Relaxed crystal structures

Zr3TlC (Pm-3m), no spin, relaxed in r2SCAN:
{"group": "Pm-3m", "cell": {"a": 4.571}, "sites": [["Zr", "3c", 0, 0.5, 0.5], ["Tl", "1a", 0, 0, 0], ["C", "1b", 0.5, 0.5, 0.5]]}

Ti3TlN (Cmcm), relaxed in r2SCAN:
{"group": "Cmcm", "cell": {"a": 3.126, "b": 11.455, "c": 8.483}, "sites": [["Ti", "4c", 0, 0.0285, 0.25], ["Ti", "8f", 0, 0.3865, 0.0364], ["Tl", "4c", 0, 0.7443, 0.25], ["N", "4a", 0, 0, 0]]}

Zr3TlN (Cmcm), relaxed in r2SCAN:
{"group": "Cmcm", "cell": {"a": 3.399, "b": 12.011, "c": 9.151}, "sites": [["Zr", "4c", 0, 0.0375, 0.25], ["Zr", "8f", 0, 0.3807, 0.039], ["Tl", "4c", 0, 0.7467, 0.25], ["N", "4a", 0, 0, 0]]}
